Relaxed structures from a DFT study of one Sc atom on free-standing pristine monolayer 1H-WS2

They can include metastable forms and reference structures, such as a clean host or a free molecule. Learned potentials proposed many of the starting structures, and made any amorphous part.

A slab (S54ScW27, net moment 1 μB), relaxed in r2SCAN+rVV10:
82
Lattice="14.2655 8.2362 0 -14.2655 8.2362 0 0 0 17" pbc="T T F"
S 1.588 0.918 6.044
S -3.173 3.659 6.05
S 3.171 3.66 6.049
S 6.344 3.663 6.05
S -11.097 6.408 6.05
S -7.927 6.407 6.046
S -4.757 6.405 6.047
S -1.586 6.4 6.05
S 1.584 6.405 6.046
S 4.754 6.406 6.046
S 7.924 6.408 6.05
S -3.17 9.149 6.049
S -0.003 9.149 6.049
S -9.511 9.154 6.049
S -6.341 9.152 6.047
S 3.168 9.151 6.046
S 6.338 9.154 6.048
S 9.505 9.154 6.044
S -1.586 11.891 6.044
S 1.582 11.896 6.05
S 4.749 11.9 6.049
S 7.921 11.897 6.048
S 0 3.659 6.05
S 11.1 6.409 6.065
S 12.679 9.145 6.065
S -4.754 11.897 6.05
S -0.007 14.645 6.065
W 0.014 1.829 7.615
W 3.169 1.831 7.613
W -7.929 4.578 7.611
W -4.759 4.577 7.611
W -1.586 4.571 7.615
W 1.586 4.577 7.612
W 4.756 4.577 7.611
W 7.928 4.578 7.615
W -12.675 7.334 7.615
W -9.509 7.322 7.611
W -6.342 7.321 7.61
W -3.172 7.318 7.611
W -0.001 7.318 7.611
W 3.169 7.321 7.61
W 6.337 7.322 7.611
W 9.502 7.334 7.615
W 12.679 7.321 7.629
W -7.924 10.068 7.611
W -4.757 10.064 7.612
W -1.586 10.066 7.613
W 1.584 10.064 7.611
W 4.751 10.068 7.611
W 7.923 10.067 7.613
W 11.08 10.066 7.615
W -3.162 12.8 7.615
W -0.009 12.799 7.614
W 3.165 12.814 7.615
S -1.587 0.932 9.21
S 1.59 0.918 9.19
S -6.345 3.664 9.175
S -3.177 3.665 9.179
S 0.004 3.665 9.179
S 3.173 3.664 9.176
S 6.341 3.662 9.174
S -11.09 6.409 9.179
S -7.925 6.407 9.174
S -4.758 6.407 9.174
S -1.586 6.404 9.174
S 1.585 6.407 9.175
S 4.753 6.407 9.174
S 7.917 6.409 9.179
S 11.08 6.399 9.21
S -6.341 9.15 9.174
S -3.172 9.147 9.175
S 0 9.147 9.175
S 3.169 9.15 9.174
S -9.507 9.153 9.175
S 6.335 9.153 9.175
S 9.503 9.155 9.189
S -4.757 11.89 9.179
S -1.586 11.89 9.19
S 1.585 11.89 9.179
S 4.752 11.898 9.174
S 0.014 14.634 9.209
Sc -1.582 15.556 10.957

A slab (S54ScW27, net moment 1 μB), relaxed in r2SCAN+rVV10:
82
Lattice="14.2655 8.2362 0 -14.2655 8.2362 0 0 0 17" pbc="T T F"
S -1.607 0.929 6.332
S 0.002 3.605 6.337
S -6.354 3.668 6.265
S -3.176 3.67 6.279
S 3.169 3.659 6.293
S 6.348 3.666 6.274
S -11.13 6.425 6.334
S -7.943 6.416 6.279
S -4.763 6.412 6.265
S -1.583 6.388 6.276
S 1.583 6.385 6.278
S 4.759 6.405 6.269
S 7.943 6.413 6.276
S -3.169 9.148 6.269
S -0.001 9.14 6.272
S 3.165 9.144 6.268
S -9.516 9.152 6.294
S -6.338 9.159 6.269
S 6.332 9.154 6.265
S 9.499 9.15 6.279
S -4.738 11.909 6.278
S -1.586 11.896 6.291
S 1.582 11.898 6.292
S 4.737 11.906 6.279
S -3.116 14.669 6.339
S -12.691 9.14 6.38
S 0.005 14.649 6.375
W -7.933 4.58 7.836
W -4.771 4.586 7.832
W 4.766 4.582 7.84
W 7.934 4.581 7.839
W -6.343 7.327 7.832
W -3.173 7.317 7.831
W 0 7.31 7.838
W 3.169 7.315 7.834
W 6.343 7.324 7.831
W -7.915 10.072 7.84
W -4.752 10.07 7.834
W -1.586 10.052 7.839
W 1.585 10.052 7.839
W 4.748 10.064 7.831
W 7.908 10.074 7.832
W -0.041 1.772 7.915
W -3.222 1.86 7.855
W 3.207 1.856 7.875
W -1.597 4.573 7.854
W 1.597 4.575 7.86
W -9.507 7.326 7.864
W 9.507 7.334 7.853
W 12.726 7.388 7.91
W -3.162 12.8 7.859
W -0.004 12.762 7.874
W 3.167 12.805 7.864
W 1.58 15.552 7.943
S -6.353 3.667 9.397
S -3.204 3.697 9.414
S -0.006 3.662 9.425
S 3.197 3.697 9.426
S 6.354 3.669 9.402
S -11.062 6.385 9.449
S -7.913 6.405 9.407
S -4.763 6.414 9.394
S -1.591 6.409 9.404
S 1.587 6.412 9.41
S 4.763 6.415 9.397
S 7.922 6.409 9.405
S 11.1 6.414 9.42
S -3.175 9.14 9.397
S -0.001 9.135 9.402
S 3.172 9.141 9.397
S -9.467 9.159 9.425
S -6.331 9.154 9.398
S 6.329 9.153 9.394
S 9.461 9.162 9.414
S -4.758 11.893 9.41
S -1.604 11.852 9.425
S 1.6 11.852 9.424
S 4.761 11.886 9.407
S -1.755 1.021 9.574
S -12.526 9.21 9.587
S 0.036 14.465 9.593
Sc 14.226 8.245 10.735

A slab (S54ScW27, net moment 1 μB), relaxed in r2SCAN+rVV10:
82
Lattice="14.2655 8.2362 0 -14.2655 8.2362 0 0 0 17" pbc="T T F"
S -6.323 3.652 6.049
S -3.156 3.652 6.044
S 3.193 3.652 6.044
S -7.912 6.398 6.05
S -4.74 6.394 6.049
S 4.776 6.394 6.049
S 7.949 6.398 6.05
S -6.323 9.141 6.047
S -3.152 9.139 6.047
S 0.018 9.134 6.05
S 3.189 9.139 6.047
S 6.359 9.141 6.047
S -7.906 11.888 6.049
S -4.736 11.886 6.047
S -1.565 11.883 6.049
S 1.602 11.883 6.049
S 4.772 11.886 6.047
S 0.018 14.626 6.044
S -1.561 0.907 6.065
S 0.018 3.643 6.064
S -1.568 6.393 6.05
S 1.605 6.393 6.05
S -12.668 9.143 6.064
S -9.493 9.142 6.05
S 9.53 9.142 6.05
S -3.15 14.631 6.05
S 3.186 14.631 6.05
W -3.158 1.832 7.616
W 0.019 1.819 7.628
W -7.91 4.566 7.611
W -4.738 4.565 7.613
W -1.581 4.563 7.615
W 1.617 4.563 7.615
W 4.774 4.565 7.613
W -9.496 7.312 7.615
W -6.325 7.312 7.611
W -3.154 7.311 7.612
W 0.018 7.305 7.615
W 3.191 7.311 7.612
W 6.361 7.312 7.611
W 9.533 7.312 7.615
W -11.071 10.068 7.615
W -7.904 10.057 7.612
W -4.737 10.055 7.611
W -1.567 10.052 7.611
W 1.604 10.052 7.611
W 4.773 10.055 7.611
W 7.941 10.057 7.612
W -6.319 12.802 7.611
W -3.152 12.798 7.612
W 0.018 12.8 7.613
W 3.188 12.798 7.612
W -1.559 15.534 7.615
W 1.595 15.534 7.615
S -6.327 3.651 9.176
S -3.158 3.653 9.19
S 0.018 3.666 9.21
S 3.194 3.653 9.19
S -7.909 6.396 9.175
S -4.741 6.398 9.176
S -1.572 6.399 9.18
S 1.609 6.399 9.179
S 4.777 6.398 9.176
S 7.946 6.396 9.175
S -12.647 9.132 9.21
S -9.486 9.143 9.179
S -6.321 9.141 9.175
S -3.154 9.141 9.175
S 0.018 9.138 9.175
S 3.19 9.141 9.175
S 6.357 9.141 9.175
S 9.522 9.143 9.18
S 12.684 9.132 9.21
S -7.902 11.888 9.176
S -4.737 11.884 9.175
S -1.567 11.88 9.176
S 1.604 11.88 9.176
S 4.773 11.884 9.175
S -3.153 14.624 9.18
S 0.018 14.624 9.19
S 3.189 14.624 9.18
Sc 0.018 1.819 10.956

A slab (S54ScW27, net moment 1 μB), relaxed in r2SCAN+rVV10:
82
Lattice="14.2655 8.2362 0 -14.2655 8.2362 0 0 0 17" pbc="T T F"
Sc -1.615 2.772 6.264
S 0.168 3.717 7.409
S -3.346 3.755 7.425
S 12.708 8.986 7.413
S 3.215 3.669 7.576
S -7.938 6.413 7.603
S -4.79 6.442 7.585
S -1.59 6.399 7.579
S 1.614 6.443 7.575
S 4.769 6.414 7.598
S 7.921 6.401 7.59
S -12.646 9.131 7.552
S -9.498 9.15 7.594
S -6.347 9.159 7.606
S -3.175 9.152 7.595
S 0.001 9.155 7.59
S 3.177 9.16 7.603
S 6.334 9.154 7.595
S 9.507 9.155 7.576
S -7.915 11.899 7.603
S -4.759 11.885 7.603
S -1.586 11.88 7.598
S 1.587 11.886 7.602
S 4.744 11.898 7.606
S 7.875 11.907 7.585
S -3.189 14.599 7.574
S 0.014 14.6 7.576
S 3.177 14.631 7.593
W 0.001 1.835 9.058
W 3.174 1.836 9.137
W -3.138 1.894 9.085
W -1.621 4.504 9.089
W -4.807 4.604 9.143
W 1.625 4.603 9.127
W -3.183 7.317 9.146
W 0.014 7.32 9.14
W 9.516 7.309 9.14
W 7.921 10.077 9.145
W -1.59 15.51 9.125
W 1.582 15.55 9.136
W 4.767 4.581 9.161
W 7.929 4.578 9.166
W -9.518 7.325 9.164
W -6.356 7.331 9.168
W 3.182 7.328 9.16
W 6.349 7.326 9.161
W -7.928 10.072 9.169
W -4.757 10.061 9.169
W -1.585 10.055 9.161
W 1.584 10.061 9.166
W 4.757 10.07 9.169
W -3.171 12.798 9.16
W 0 12.799 9.161
W 3.163 12.81 9.168
W 6.322 12.819 9.168
S -1.581 0.927 10.621
S -0.005 3.652 10.625
S 1.551 0.934 10.666
S -3.193 3.672 10.667
S 3.167 3.662 10.708
S 6.344 3.668 10.732
S -1.582 6.346 10.66
S -11.114 6.415 10.722
S -7.939 6.413 10.735
S -4.76 6.415 10.72
S 1.585 6.406 10.708
S 4.764 6.411 10.728
S 7.942 6.417 10.722
S 11.096 6.406 10.708
S -3.168 9.131 10.724
S -0.002 9.13 10.722
S -9.528 9.161 10.722
S -6.347 9.157 10.736
S 3.174 9.151 10.732
S 6.357 9.158 10.724
S 9.56 9.176 10.662
S -4.753 11.892 10.731
S -1.586 11.886 10.727
S 1.579 11.89 10.731
S 4.746 11.899 10.736
S 7.915 11.896 10.72
S -0.004 14.645 10.707

A slab (S54ScW27, net moment 1 μB), relaxed in r2SCAN+rVV10:
82
Lattice="14.2655 8.2362 0 -14.2655 8.2362 0 0 0 17" pbc="T T F"
S 3.161 3.694 6.242
S 6.339 3.687 6.236
S -7.919 6.408 6.244
S -9.497 9.176 6.216
S -6.334 9.163 6.236
S 1.569 0.956 6.276
S -3.167 3.645 6.292
S -6.347 3.666 6.27
S -0.017 3.651 6.291
S -4.749 6.401 6.251
S -1.583 6.409 6.271
S 1.572 6.424 6.268
S 4.741 6.441 6.251
S 7.92 6.43 6.262
S 11.118 6.427 6.345
S -3.168 9.16 6.26
S 0.004 9.177 6.294
S 3.145 9.188 6.291
S 6.329 9.179 6.272
S 9.52 9.168 6.296
S -4.748 11.919 6.266
S -1.573 11.93 6.342
S 4.723 11.914 6.293
S 3.179 14.634 6.279
S 12.678 9.11 6.364
S 1.534 11.94 6.362
S 0.001 14.66 6.471
W 3.208 1.854 7.79
W -7.931 4.59 7.83
W -4.761 4.583 7.832
W -1.593 4.588 7.847
W 1.58 4.591 7.827
W 4.753 4.603 7.802
W 7.912 4.589 7.815
W -6.334 7.331 7.803
W -3.178 7.324 7.822
W -0.007 7.332 7.84
W 3.159 7.339 7.831
W 6.325 7.34 7.823
W -12.596 7.392 7.84
W -9.488 7.368 7.791
W -7.922 10.086 7.796
W -4.766 10.074 7.815
W -1.605 10.056 7.85
W 4.747 10.08 7.848
W 7.916 10.081 7.843
W -3.175 1.837 7.885
W -0.007 1.84 7.877
W 9.478 7.335 7.853
W 1.573 10.084 7.883
W -3.203 12.809 7.881
W 3.156 12.826 7.879
W 12.638 7.301 7.995
W -0.054 12.807 7.992
S 1.628 0.987 9.42
S -6.349 3.681 9.398
S -3.183 3.689 9.417
S 0 3.695 9.41
S 3.187 3.681 9.366
S 6.327 3.674 9.366
S -11.035 6.436 9.423
S -7.917 6.437 9.368
S -4.766 6.419 9.383
S -1.598 6.422 9.399
S 1.583 6.415 9.396
S 4.746 6.417 9.383
S 7.884 6.408 9.393
S -3.203 9.14 9.391
S -0.018 9.144 9.422
S -9.488 9.182 9.37
S -6.351 9.16 9.366
S 3.172 9.151 9.416
S 6.333 9.158 9.401
S 9.481 9.166 9.424
S -4.806 11.884 9.402
S 4.768 11.906 9.412
S -1.593 0.95 9.482
S 10.968 6.394 9.461
S -1.673 11.815 9.459
S 1.594 11.895 9.481
S -0.502 14.363 9.876
Sc 1.355 15.452 10.784
